Relaxed point defects in Ge2NaLi3CdTeSe6 (Cc)

Each is one defect in a periodic cell, named by the atoms that it adds and removes. Nearby atoms may have rearranged, and its site needn't be the most stable one. Unless it was free, the lattice is the bulk crystal's, which may come from another functional.

Li in place of one Se atom (Cd4Ge8Li13Na4Se23Te4, charge -1), relaxed in r2SCAN+rVV10:
56
Lattice="-9.382 3.5057 0.1663 1.1663 0 -11.0111 0 -14.0228 0" pbc="T T T"
Se -4.649 -11.492 -10.377
Se -4.616 -4.482 -10.389
Se -0.692 -12.736 -10.292
Se -0.776 -5.853 -10.211
Ge -4.321 -2.155 -10.215
Ge -4.135 -9.18 -10.094
Cd -0.3 -1.234 -9.586
Cd 0.43 -8.28 -9.062
Te -6.379 -8.112 -9.058
Te -6.479 -1.189 -9.045
Se -2.382 -8.882 -8.489
Se -2.721 -1.595 -8.544
Li -5.925 -5.404 -8.358
Li -5.756 1.47 -8.363
Na -2.408 -4.353 -8.297
Na -2.1 -11.684 -8.045
Se -7.944 2.271 -7.392
Li -1.603 -6.892 -7.004
Li -7.526 -2.817 -6.858
Li -7.28 -9.407 -6.616
Se -4.155 -6.041 -6.567
Se -4.144 1.03 -6.523
Se 0.148 -11.422 -6.251
Se -0.044 -4.629 -6.25
Li -3.489 -8.564 -6.176
Li -3.602 -1.399 -6.149
Ge -8.458 -5.591 -5.68
Ge 0.545 -2.372 -5.693
Se -5.558 -2.703 -5.204
Se -5.369 -9.6 -4.922
Se -1.246 -8.249 -4.875
Se -1.332 -1.198 -4.928
Ge -4.856 -11.866 -4.647
Ge -4.854 -4.886 -4.619
Cd -0.862 -12.619 -4.179
Cd -0.961 -5.788 -3.975
Te -7.022 1.028 -3.602
Te -6.84 -6.02 -3.405
Se -3.205 -12.142 -2.965
Se -3.151 -4.764 -2.976
Li -6.489 -1.705 -3.007
Li -6.419 -8.679 -2.813
Na -2.69 -9.305 -2.539
Na -2.655 -1.991 -2.514
Se -8.615 -9.458 -1.862
Se -8.622 -2.43 -1.785
Se -4.817 -8.067 -1.059
Li -7.701 -4.731 -1.059
Se -4.946 -1.016 -1.144
Li -7.733 2.324 -1.016
Li -3.971 -5.72 -0.745
Se -0.492 -2.505 -0.672
Se -0.472 -9.461 -0.647
Li -4.022 1.294 -0.629
Ge -0.097 -4.76 -0.083
Ge -9.329 -8.175 -0.001

Li in place of one Se atom (Cd4Ge8Li13Na4Se23Te4, charge -3), relaxed in r2SCAN+rVV10:
56
Lattice="-9.382 3.5057 0.1663 1.1663 0 -11.0111 0 -14.0228 0" pbc="T T T"
Se -4.786 -4.433 -10.488
Se -4.754 -11.546 -10.41
Se -0.814 -12.733 -10.258
Ge -4.347 -9.26 -10.116
Se -0.653 -5.576 -10.082
Ge -4.338 -2.157 -9.909
Cd -0.59 -8.144 -9.641
Cd -0.186 -1.319 -9.625
Te -6.504 -8.189 -9.055
Li -6.128 -5.525 -8.653
Se -2.771 -8.942 -8.373
Se -2.492 -1.938 -8.411
Te -6.166 -1.235 -8.303
Li -5.785 1.529 -8.206
Na -2.47 -4.739 -8.051
Na -2.097 -11.661 -7.967
Li 0.56 -5.621 -7.806
Se -8.154 -4.657 -7.367
Se -7.938 2.486 -7.414
Li -5.986 -3.404 -6.721
Li -7.136 -9.423 -6.479
Se -4.638 -5.706 -6.542
Se -4.091 1.267 -6.364
Se 0.138 -11.645 -6.16
Li -3.543 -8.007 -6.15
Li -3.537 -1.228 -6.143
Ge 0.464 -9.376 -5.608
Ge -8.751 0.896 -5.631
Cd -0.858 -5.42 -5.237
Se -5.245 -9.326 -4.826
Se -1.416 -8.334 -4.84
Se -1.339 -1.443 -4.792
Ge -4.789 -11.629 -4.474
Se -5.249 -2.49 -4.547
Ge -4.916 -4.818 -4.365
Cd -1.018 -12.973 -4.111
Te -7.147 -5.881 -3.456
Te -6.96 1.403 -3.483
Se -3.121 -5.421 -3.039
Se -3.099 -11.9 -2.83
Li -6.441 -8.499 -2.775
Li -6.751 -1.386 -2.773
Na -2.764 -9.082 -2.532
Na -2.929 -2.463 -2.548
Se -9.043 -2.303 -2.41
Se -8.633 -9.316 -1.822
Li -7.934 -4.251 -1.252
Li -7.912 2.396 -1.015
Se -4.829 -8.006 -0.929
Se -5.073 -1.037 -0.89
Se -0.626 -2.43 -0.829
Li -4.085 1.264 -0.681
Se -0.523 -9.381 -0.621
Li -3.91 -5.63 -0.546
Ge -9.057 -1.207 -0.185
Ge -0.106 -11.664 -0.13

Li in place of one Se atom (Cd4Ge8Li13Na4Se23Te4, charge +2, atomic moments summing to 0.6 μB), loosely relaxed in r2SCAN+rVV10:
56
Lattice="-9.382 3.5057 0.1663 1.1663 0 -11.0111 0 -14.0228 0" pbc="T T T"
Cd -1.041 -8.445 -10.622
Se -4.79 -11.542 -10.396
Se -4.556 -4.341 -10.415
Se -0.702 -12.704 -10.311
Ge -4.252 -2.005 -10.215
Ge -4.314 -9.287 -10.055
Se -0.732 -5.875 -9.934
Cd -0.294 -1.226 -9.616
Te -6.424 -8.031 -9.095
Te -6.429 -1.109 -9.067
Se -2.528 -9.179 -8.48
Se -2.697 -1.439 -8.509
Li -5.694 -5.339 -8.434
Li -5.901 1.59 -8.319
Na -2.351 -4.162 -8.141
Na -2.309 -12.072 -8.006
Li -1.417 -6.95 -7.442
Se -8.044 2.435 -7.329
Se -4.061 -6.014 -6.655
Li -7.249 -9.342 -6.565
Se -4.462 0.834 -6.432
Se 0.16 -4.484 -6.257
Li -3.499 -8.489 -6.225
Li -6.584 -1.095 -6.154
Se -0.012 -11.635 -6.146
Li -3.359 -1.394 -6.069
Ge 0.56 -2.235 -5.605
Ge -8.628 -5.964 -5.509
Se -1.101 -8.092 -5.151
Se -5.306 -9.606 -4.943
Se -5.106 -2.692 -4.794
Ge -4.895 -11.891 -4.562
Ge -4.73 -5 -4.643
Se -1.338 -1.314 -4.636
Cd -0.742 -5.61 -4.066
Cd -0.892 -12.812 -3.925
Te -6.875 -6.015 -3.529
Te -7.04 1.043 -3.499
Na -2.783 -9.195 -3.011
Se -3.13 -5.49 -2.967
Se -3.206 -12.019 -2.93
Li -6.284 -8.682 -2.821
Li -6.456 -1.713 -2.799
Na -2.967 -2.59 -2.576
Se -8.457 -9.5 -1.823
Se -8.662 -2.482 -1.712
Se -0.401 -9.579 -1.063
Se -4.802 -0.939 -1.137
Li -7.651 -4.686 -1.013
Li -7.925 2.197 -0.986
Se -4.651 -8.118 -0.927
Se -0.71 -2.622 -0.694
Li -4.028 1.391 -0.643
Li -3.908 -5.649 -0.531
Ge -9.353 -8.239 -0.056
Ge -0.08 -4.781 -0.017

Li in place of one Se atom (Cd4Ge8Li13Na4Se23Te4, charge -2, atomic moments summing to 0.5 μB), relaxed in r2SCAN+rVV10:
56
Lattice="-9.382 3.5057 0.1663 1.1663 0 -11.0111 0 -14.0228 0" pbc="T T T"
Se -4.76 -11.553 -10.451
Se -4.78 -4.433 -10.445
Se -0.804 -12.766 -10.259
Ge -4.344 -9.269 -10.159
Se -0.654 -5.62 -10.058
Ge -4.325 -2.144 -9.904
Cd -0.541 -8.203 -9.639
Cd -0.211 -1.341 -9.584
Te -6.522 -8.277 -9.048
Li -6.084 -5.631 -8.629
Se -2.769 -8.931 -8.421
Se -2.516 -1.934 -8.362
Te -6.167 -1.151 -8.355
Na -2.547 -4.729 -8.205
Li -5.786 1.592 -8.219
Na -2.136 -11.652 -8.024
Li 0.659 -5.629 -7.857
Se -8.082 -4.636 -7.389
Se -8.006 2.325 -7.31
Li -5.864 -3.395 -6.846
Li -7.291 -9.484 -6.47
Se -4.535 -5.725 -6.54
Se -4.097 1.28 -6.384
Se 0.058 -11.561 -6.155
Li -3.618 -8.104 -6.203
Li -3.518 -1.187 -6.11
Ge 0.481 -2.64 -5.662
Ge 0.486 -9.304 -5.629
Se -1.401 -8.156 -4.955
Se -5.355 -9.344 -4.876
Cd -0.789 -5.37 -4.854
Se -1.386 -1.362 -4.712
Se -5.257 -2.488 -4.631
Ge -4.851 -11.626 -4.518
Ge -4.9 -4.796 -4.404
Cd -1.087 -12.859 -4.084
Te -7.122 -5.869 -3.483
Te -6.978 1.276 -3.518
Se -3.121 -5.367 -3.019
Se -3.179 -11.796 -2.841
Li -6.469 -8.507 -2.792
Li -6.62 -1.427 -2.755
Na -2.744 -8.971 -2.601
Na -2.901 -2.445 -2.484
Se -8.9 -2.306 -2.357
Se -8.656 -9.329 -1.855
Li -7.893 -4.331 -1.217
Li -7.914 2.379 -1.069
Se -4.859 -7.987 -0.963
Se -4.985 -1.06 -0.886
Se -0.587 -2.472 -0.758
Li -4.066 1.276 -0.682
Se -0.516 -9.416 -0.645
Li -3.923 -5.636 -0.527
Ge -0.099 -11.699 -0.14
Ge -9.058 -1.229 -0.087

Li in place of one Te atom (Cd4Ge8Li13Na4Se24Te3, charge +1), relaxed in r2SCAN+rVV10:
56
Lattice="-9.382 3.5057 0.1663 1.1663 0 -11.0111 0 -14.0228 0" pbc="T T T"
Ge -7.898 -8.17 -10.645
Se -4.754 -11.616 -10.486
Ge -3.811 -9.551 -10.432
Se -4.885 -4.655 -10.37
Se -0.695 -12.708 -10.255
Se -0.774 -5.723 -10.328
Ge -4.315 -2.351 -10.221
Cd -0.246 -8.265 -9.788
Cd -0.456 -1.178 -9.571
Te -6.413 -1.179 -9.107
Li -6.259 -6.399 -8.718
Se -2.592 -8.961 -8.584
Se -2.718 -2.137 -8.492
Li -5.863 1.507 -8.294
Na -2.171 -11.788 -8.057
Na -2.143 -4.9 -8.024
Li -5.291 -3.895 -7.699
Se -7.927 -4.838 -7.508
Se -8.057 2.293 -7.369
Se -4.406 -6.083 -6.725
Li -7.518 -2.448 -6.648
Se -4.213 1.001 -6.555
Li -7.413 -9.55 -6.336
Li -3.55 -8.43 -6.283
Se -0.032 -11.601 -6.162
Se -0.053 -4.529 -6.151
Li -3.39 -1.321 -6.169
Ge 0.538 -9.377 -5.721
Ge 0.549 -2.315 -5.604
Se -5.37 -2.665 -5.244
Se -5.323 -9.577 -4.989
Se -1.361 -8.209 -5.027
Ge -4.966 -4.941 -4.756
Ge -4.849 -11.863 -4.665
Se -1.331 -1.243 -4.726
Cd -0.968 -5.763 -4.016
Cd -0.912 -12.732 -3.875
Te -7.089 -5.91 -3.597
Te -6.98 1.054 -3.582
Se -3.362 -5.229 -3.046
Li -6.417 -1.663 -3.039
Se -3.288 -12.087 -2.917
Li -6.51 -8.672 -2.945
Na -2.732 -9.299 -2.726
Na -2.657 -2.489 -2.519
Se -8.593 -2.348 -1.877
Se -8.566 -9.329 -1.76
Li -7.833 2.405 -1.225
Se -4.863 -8.094 -1.129
Li -7.969 -4.66 -1.066
Se -4.812 -1.269 -1.128
Se -0.577 -9.596 -0.802
Li -4.101 -5.702 -0.639
Se -0.49 -2.438 -0.64
Li -3.938 1.066 -0.63
Ge -0.024 -4.679 -0.164

Li in place of one Te atom (Cd4Ge8Li13Na4Se24Te3, charge +3), loosely relaxed in r2SCAN+rVV10:
56
Lattice="-9.382 3.5057 0.1663 1.1663 0 -11.0111 0 -14.0228 0" pbc="T T T"
Se -4.681 -11.678 -10.4
Ge -3.848 -9.561 -10.357
Se -4.78 -4.577 -10.377
Se -0.738 -5.874 -10.345
Ge -4.293 -2.265 -10.238
Se -0.56 -12.795 -10.042
Cd -0.192 -8.339 -9.593
Cd -0.38 -1.506 -9.587
Te -6.404 -1.167 -9.104
Li -5.907 -6.12 -8.593
Se -2.564 -8.991 -8.55
Se -2.733 -1.987 -8.461
Li -5.846 1.481 -8.175
Na -2.366 -11.775 -8.052
Na -1.947 -4.77 -8.057
Li -4.927 -3.689 -7.582
Se -7.792 -4.844 -7.494
Se -8.064 2.346 -7.353
Se -4.183 -5.993 -6.718
Li -7.377 -2.474 -6.595
Se 0.009 -11.589 -6.39
Se -4.216 1.042 -6.352
Li -7.36 -9.525 -6.298
Li -3.536 -8.395 -6.268
Se 0.1 -4.536 -6.131
Li -3.412 -1.31 -6.097
Ge 0.561 -9.39 -5.773
Ge 0.58 -2.303 -5.59
Se -1.312 -8.224 -5.069
Se -5.287 -2.699 -5.11
Se -5.323 -9.468 -4.887
Ge -4.88 -4.997 -4.728
Se -1.374 -1.39 -4.697
Ge -4.891 -11.749 -4.518
Cd -1.248 -12.789 -4.41
Cd -0.887 -5.779 -4.041
Te -7.061 -5.975 -3.669
Te -7.022 1.186 -3.467
Se -3.314 -5.458 -3.019
Li -6.424 -1.573 -3.005
Se -3.186 -11.865 -2.86
Li -6.683 -8.669 -2.937
Na -3.018 -8.894 -2.787
Na -2.792 -2.675 -2.562
Se -8.88 -9.573 -2.043
Se -8.539 -2.46 -1.87
Li -7.738 -4.742 -1.165
Se -4.754 -1.215 -1.143
Li -7.882 2.343 -0.978
Se -0.613 -9.489 -0.878
Se -5.329 -7.996 -0.92
Ge -0.632 -11.779 -0.736
Se -0.549 -2.591 -0.728
Li -4.078 -5.754 -0.611
Li -3.873 1.062 -0.609
Ge 0.005 -4.809 -0.169

Li in place of one Te atom (Cd4Ge8Li13Na4Se24Te3, charge -1), relaxed in r2SCAN+rVV10:
56
Lattice="-9.382 3.5057 0.1663 1.1663 0 -11.0111 0 -14.0228 0" pbc="T T T"
Ge -8.003 -8.339 -10.692
Se -0.689 -5.842 -10.484
Se -4.876 -4.686 -10.407
Se -0.882 -12.801 -10.347
Se -4.806 -11.207 -10.324
Ge -4.318 -2.4 -10.19
Ge -4.599 -8.737 -9.977
Cd -0.314 -8.443 -9.761
Cd -0.542 -1.199 -9.524
Te -6.403 -1.207 -9.069
Li -6.066 -6.665 -8.658
Se -2.558 -8.566 -8.504
Se -2.701 -2.386 -8.456
Na -2.403 -11.403 -8.367
Li -5.848 1.552 -8.443
Na -2.135 -5.287 -8.17
Li -5.238 -4.008 -7.688
Se -7.848 -4.945 -7.518
Se -8.05 2.274 -7.389
Li -7.544 -2.527 -6.723
Se -4.16 1.034 -6.661
Se -4.324 -6.106 -6.582
Se -0.097 -11.569 -6.283
Li -7.452 -9.577 -6.256
Li -3.453 -1.336 -6.252
Li -3.317 -8.441 -6.175
Se -0.087 -4.594 -6.206
Ge 0.516 -2.373 -5.666
Ge -8.765 -5.899 -5.517
Se -5.457 -2.64 -5.246
Se -5.268 -9.597 -4.998
Se -1.37 -1.279 -4.83
Ge -4.85 -11.901 -4.747
Se -1.248 -8.314 -4.748
Ge -4.92 -4.88 -4.692
Cd -0.924 -12.738 -4.023
Cd -0.97 -5.775 -3.993
Te -6.985 -6.033 -3.572
Te -7.013 1.07 -3.635
Se -3.341 -12.311 -2.974
Se -3.258 -4.895 -3.019
Li -6.328 -1.587 -3.004
Li -6.383 -8.766 -2.813
Na -2.823 -9.499 -2.475
Na -2.577 -2.163 -2.424
Se -8.619 -9.385 -1.889
Se -8.498 -2.316 -1.918
Se -4.813 -8.072 -1.088
Li -7.957 -4.694 -1.118
Li -7.738 2.456 -1.058
Se -4.823 -1.165 -1.016
Se -0.524 -9.667 -0.789
Li -4.096 -5.759 -0.765
Se -0.426 -2.432 -0.578
Li -4.273 1.366 -0.542
Ge -9.354 -1.192 -0.015

Li in place of one Te atom (Cd4Ge8Li13Na4Se24Te3, charge +2, atomic moments summing to 0.6 μB), loosely relaxed in r2SCAN+rVV10:
56
Lattice="-9.382 3.5057 0.1663 1.1663 0 -11.0111 0 -14.0228 0" pbc="T T T"
Se -4.744 -11.646 -10.454
Ge -3.825 -9.571 -10.381
Se -0.76 -5.824 -10.369
Se -4.864 -4.623 -10.382
Se -0.777 -12.824 -10.216
Ge -4.32 -2.32 -10.232
Cd -0.208 -8.312 -9.664
Cd -0.434 -1.356 -9.583
Te -6.409 -1.162 -9.115
Se -2.565 -9.016 -8.552
Li -6.083 -6.099 -8.587
Se -2.744 -2.119 -8.468
Li -5.877 1.513 -8.264
Na -2.033 -4.883 -8.062
Na -2.247 -11.817 -8.032
Li -5.021 -3.719 -7.6
Se -7.875 -4.728 -7.453
Se -8.071 2.328 -7.364
Se -4.308 -6.023 -6.724
Li -7.381 -2.369 -6.568
Se -4.253 1.011 -6.494
Se 0.026 -11.563 -6.306
Li -7.378 -9.542 -6.312
Li -3.55 -8.395 -6.278
Se 0.016 -4.524 -6.151
Li -3.357 -1.284 -6.141
Ge 0.556 -9.35 -5.736
Ge 0.57 -2.303 -5.597
Se -5.271 -2.664 -5.141
Se -1.348 -8.233 -5.008
Se -5.325 -9.523 -4.944
Ge -4.914 -4.966 -4.729
Se -1.332 -1.294 -4.695
Ge -4.862 -11.811 -4.618
Cd -1.05 -12.711 -4.158
Cd -0.912 -5.78 -4.038
Te -7.071 -5.93 -3.62
Te -6.979 1.086 -3.548
Se -3.331 -5.388 -3.032
Li -6.404 -1.633 -3.01
Se -3.244 -11.963 -2.918
Li -6.602 -8.691 -2.93
Na -2.921 -9.1 -2.743
Na -2.715 -2.619 -2.573
Se -8.736 -9.484 -1.925
Se -8.555 -2.4 -1.878
Li -7.854 2.341 -1.157
Li -7.914 -4.708 -1.101
Se -4.764 -1.288 -1.138
Se -5.099 -8.046 -1.011
Se -0.622 -9.572 -0.814
Se -0.529 -2.522 -0.687
Li -3.98 1.064 -0.712
Li -4.104 -5.706 -0.624
Ge -0.048 -11.794 -0.172
Ge -0.015 -4.749 -0.173

Li in place of one Ge atom (Cd4Ge7Li13Na4Se24Te4, charge -3), relaxed in r2SCAN+rVV10:
56
Lattice="-9.382 3.5057 0.1663 1.1663 0 -11.0111 0 -14.0228 0" pbc="T T T"
Se -4.813 -11.607 -10.458
Se -4.695 -4.471 -10.507
Se -0.738 -12.699 -10.259
Se -0.829 -5.618 -10.234
Ge -4.303 -9.35 -10.129
Ge -4.328 -2.153 -10.104
Cd -0.302 -1.379 -9.783
Cd -0.541 -7.997 -9.519
Te -6.412 -8.134 -9.077
Te -6.463 -1.291 -9.046
Li -5.884 -5.367 -8.473
Se -2.58 -1.791 -8.501
Se -2.703 -9.134 -8.411
Li -5.919 1.296 -8.358
Na -2.289 -4.601 -8.168
Na -2.171 -11.86 -8.012
Se -8.02 2.37 -7.369
Se -8.042 -4.66 -7.344
Li -7.228 -9.41 -6.632
Se -4.267 -5.962 -6.646
Li -7.139 -2.368 -6.588
Se -4.231 1.082 -6.481
Se 0.052 -4.509 -6.32
Se 0.064 -11.625 -6.17
Li -3.514 -8.304 -6.202
Li -3.434 -1.303 -6.224
Ge 0.568 -9.37 -5.651
Ge 0.585 -2.316 -5.654
Se -5.361 -9.476 -4.941
Se -1.367 -8.333 -4.858
Se -5.188 -2.561 -4.94
Ge -4.808 -4.861 -4.681
Se -1.349 -1.327 -4.745
Ge -4.895 -11.761 -4.616
Cd -0.743 -5.792 -4.117
Cd -1.008 -12.816 -4.029
Te -6.983 -5.904 -3.591
Te -6.997 1.12 -3.53
Se -3.208 -5.338 -3.021
Se -3.244 -11.948 -2.916
Li -6.398 -8.52 -2.853
Li -6.341 -1.627 -2.887
Na -2.659 -9.166 -2.48
Na -2.73 -2.541 -2.404
Se -8.47 -2.325 -2.058
Se -8.596 -9.185 -1.874
Li -7.816 -4.466 -1.142
Li -7.929 2.508 -1.091
Se -4.823 -8.155 -0.991
Se -4.772 -1.076 -1.041
Se -0.47 -2.35 -0.836
Se -0.506 -9.338 -0.558
Li -4.033 1.263 -0.634
Li -4.003 -5.793 -0.542
Li -0.03 -4.688 -0.308
Ge -0.052 -11.594 -0.116

Li in place of one Ge atom (Cd4Ge7Li13Na4Se24Te4, charge -2, atomic moments summing to 0.6 μB), relaxed in r2SCAN+rVV10:
56
Lattice="-9.382 3.5057 0.1663 1.1663 0 -11.0111 0 -14.0228 0" pbc="T T T"
Se -4.825 -11.565 -10.542
Se -4.541 -4.52 -10.472
Se -0.762 -12.607 -10.265
Ge -4.416 -2.172 -10.181
Ge -4.259 -9.328 -10.131
Se -0.514 -5.625 -9.934
Cd -0.429 -1.266 -9.798
Cd -0.45 -8.15 -9.45
Te -6.375 -8.143 -9.063
Te -6.674 -1.376 -9.11
Se -2.758 -1.647 -8.535
Li -6.051 1.369 -8.5
Se -2.661 -9.181 -8.398
Li -5.799 -5.423 -8.429
Na -2.288 -4.444 -8.104
Na -2.225 -11.949 -7.956
Se -8.117 2.38 -7.422
Se -7.964 -4.709 -7.295
Li -7.224 -9.436 -6.628
Se -4.163 -5.964 -6.607
Se -4.419 1.018 -6.567
Li -7.191 -2.387 -6.535
Se 0.034 -4.505 -6.271
Se 0.077 -11.636 -6.178
Li -3.45 -8.329 -6.175
Li -3.465 -1.275 -6.181
Ge 0.546 -2.292 -5.669
Ge -8.77 -5.902 -5.442
Se -5.34 -9.506 -4.946
Se -5.205 -2.575 -4.931
Se -1.314 -8.362 -4.807
Se -1.372 -1.279 -4.78
Ge -4.938 -11.803 -4.663
Ge -4.782 -4.872 -4.662
Cd -0.707 -5.819 -4.083
Cd -0.938 -12.798 -4.014
Te -6.908 -5.976 -3.575
Te -7.061 1.149 -3.546
Se -3.272 -12.082 -2.99
Se -3.144 -5.28 -3.01
Li -6.451 -1.606 -2.939
Li -6.268 -8.565 -2.786
Na -2.905 -2.415 -2.556
Na -2.638 -9.324 -2.469
Se -8.475 -2.453 -1.975
Se -8.542 -9.148 -1.859
Li -7.68 -4.588 -1.137
Se -4.914 -1.021 -1.072
Li -8.022 2.501 -1.107
Se -4.684 -8.076 -0.931
Se -0.674 -2.239 -0.897
Li -4.047 1.28 -0.661
Se -0.434 -9.32 -0.561
Li -3.691 -5.705 -0.51
Li -0.178 -4.546 -0.55
Ge -0.018 -11.583 -0.1

Cd in place of one Se atom (Cd5Ge8Li12Na4Se23Te4, charge +2), loosely relaxed in r2SCAN+rVV10:
56
Lattice="-9.382 3.5057 0.1663 1.1663 0 -11.0111 0 -14.0228 0" pbc="T T T"
Se -4.745 -11.617 -10.603
Cd -1.063 -8.464 -10.493
Se -0.752 -12.954 -10.402
Se -4.61 -4.651 -10.449
Ge -4.315 -9.372 -10.145
Ge -4.254 -2.359 -10.108
Se -0.799 -5.876 -10.032
Cd -0.31 -1.4 -9.469
Te -6.479 -8.258 -9.176
Te -6.541 -1.568 -8.929
Li -5.845 1.395 -8.584
Se -2.655 -9.126 -8.487
Li -5.863 -5.583 -8.521
Se -2.672 -1.922 -8.416
Na -2.073 -11.877 -8.099
Na -2.422 -4.727 -7.999
Se -7.915 2.258 -7.321
Se -4.266 0.963 -6.659
Li -7.193 -9.381 -6.562
Cd -7.638 -3.2 -6.592
Se -4.468 -5.984 -6.494
Se 0.234 -11.25 -6.364
Li -3.426 -8.278 -6.233
Se -0.047 -4.578 -6.184
Li -6.461 -0.275 -6.236
Li -3.48 -1.392 -6.087
Ge 0.513 -2.31 -5.608
Ge -8.659 -5.476 -5.51
Se -5.545 -2.54 -4.996
Se -5.216 -9.6 -4.944
Se -1.358 -8.26 -4.783
Se -1.308 -1.14 -4.804
Ge -4.829 -11.891 -4.721
Ge -4.945 -4.83 -4.548
Cd -0.749 -12.523 -4.274
Cd -1.114 -5.771 -4.006
Te -6.979 0.996 -3.615
Te -7.022 -5.88 -3.413
Se -3.185 -12.435 -3.108
Se -3.229 -4.677 -2.952
Li -6.326 -8.597 -2.872
Na -2.86 -9.626 -2.808
Li -6.605 -1.77 -2.774
Na -2.687 -1.858 -2.341
Se -8.534 -9.501 -1.981
Se -8.78 -2.562 -1.769
Li -7.856 2.229 -1.159
Se -0.503 -9.689 -0.97
Se -4.624 -8.207 -1.006
Li -7.783 -4.725 -0.966
Se -5.081 -1.061 -0.965
Li -3.891 -5.716 -0.71
Li -4.027 1.254 -0.734
Se -0.487 -2.64 -0.557
Ge -0.037 -11.892 -0.274
Ge -0.121 -4.896 -0.051

Cd in place of one Se atom (Cd5Ge8Li12Na4Se23Te4, charge +4), loosely relaxed in r2SCAN+rVV10:
56
Lattice="-9.382 3.5057 0.1663 1.1663 0 -11.0111 0 -14.0228 0" pbc="T T T"
Ge 0.968 -11.924 -10.909
Se -4.672 -11.481 -10.367
Se -0.714 -5.756 -10.316
Se -0.924 -12.831 -10.014
Ge -4.36 -9.202 -9.975
Ge -4.145 -1.531 -10.018
Cd -0.286 -8.246 -9.55
Cd -0.27 -1.338 -9.401
Te -6.471 -1.303 -9.034
Te -6.519 -8.198 -8.912
Se -2.662 -8.665 -8.451
Se -2.64 -2.104 -8.413
Li -5.844 1.535 -8.274
Li -6.014 -5.56 -8.215
Na -2.396 -11.438 -7.98
Na -1.834 -4.848 -7.912
Se -8.039 -4.47 -7.325
Se -7.91 2.534 -7.278
Se -4.124 -5.743 -6.674
Se -4.174 1.003 -6.524
Se -0.022 -11.49 -6.337
Li -7.206 -9.271 -6.318
Li -7.016 -2.354 -6.334
Se 0.353 -4.403 -6.223
Li -3.33 -1.293 -6.088
Li -3.4 -8.092 -6.04
Ge 0.5 -9.292 -5.745
Ge -8.661 1.336 -5.414
Se -5.167 -9.48 -4.851
Ge -4.728 -11.785 -4.669
Ge -4.661 -4.651 -4.718
Se -5.14 -2.386 -4.727
Se -1.248 -1.324 -4.677
Se -1.191 -8.113 -4.643
Cd -1.01 -12.758 -4.263
Cd -0.753 -5.435 -4.126
Te -6.785 -6.138 -4.041
Te -6.901 1.333 -3.465
Se -3.136 -5.238 -3.028
Se -3.144 -12.057 -2.936
Li -6.427 -1.336 -2.82
Na -2.945 -9.231 -2.685
Li -6.261 -9.761 -2.592
Li -9.031 -4.661 -2.479
Na -2.769 -2.43 -2.523
Se -8.48 -2.308 -1.864
Se -8.779 -9.431 -1.733
Cd -7.432 -7.016 -1.468
Se -4.702 -0.918 -1.056
Se -5.063 -8.05 -0.986
Li -7.839 2.318 -0.881
Li -3.835 -5.883 -0.778
Se -0.48 -9.634 -0.609
Se -0.555 -2.453 -0.627
Li -3.947 1.493 -0.639
Ge -0.009 -4.683 -0.199

Cd in place of one Se atom (Cd5Ge8Li12Na4Se23Te4, charge -2), relaxed in r2SCAN+rVV10:
56
Lattice="-9.382 3.5057 0.1663 1.1663 0 -11.0111 0 -14.0228 0" pbc="T T T"
Cd -5.571 -5.183 -10.702
Ge -4.209 -2.525 -10.486
Se -4.643 -11.609 -10.403
Se -0.944 -5.657 -10.39
Se -0.774 -12.913 -10.3
Ge -4.259 -9.336 -10.011
Cd -0.566 -8.207 -9.713
Cd -0.36 -1.392 -9.393
Te -6.372 -1.339 -9.167
Te -6.516 -8.383 -9.032
Se -2.735 -1.968 -8.533
Li -5.838 1.317 -8.431
Se -2.7 -8.969 -8.285
Li -6.055 -5.809 -8.06
Na -2.074 -11.73 -8.039
Na -2.223 -4.711 -7.939
Se -8.159 -4.645 -7.673
Se -7.874 2.348 -7.34
Li -7.271 -2.507 -6.818
Se -4.18 1.075 -6.581
Li -7.246 -9.428 -6.424
Se 0.146 -11.489 -6.265
Se -4.275 -5.968 -6.349
Se 0.13 -4.557 -6.284
Li -3.426 -1.311 -6.2
Li -3.377 -8.269 -5.921
Ge -8.727 1.161 -5.483
Ge -8.418 -5.699 -5.447
Se -5.415 -2.446 -5.126
Se -5.287 -9.563 -4.801
Se -1.26 -1.269 -4.831
Ge -4.817 -11.88 -4.639
Se -1.214 -8.252 -4.615
Ge -4.799 -4.622 -4.491
Cd -0.788 -12.729 -4.229
Cd -0.911 -5.667 -4.116
Te -6.949 1.027 -3.539
Se -3.12 -12.239 -3.027
Se -2.937 -4.478 -3.012
Li -6.375 -1.699 -2.919
Na -2.952 -9.47 -2.696
Li -6.374 -8.389 -2.708
Te -6.471 -5.598 -2.717
Li -9.083 -4.788 -2.409
Na -2.578 -1.699 -2.357
Se -8.553 -9.412 -1.856
Se -8.605 -2.359 -1.822
Li -4.019 -5.704 -1.104
Se -4.929 -0.857 -1.134
Li -7.71 2.324 -1.053
Se -4.669 -8.197 -0.862
Se -0.753 -9.637 -0.73
Li -3.978 1.366 -0.707
Se -0.43 -2.447 -0.559
Ge -0.07 -11.812 -0.144
Ge -0.05 -4.735 -0.087
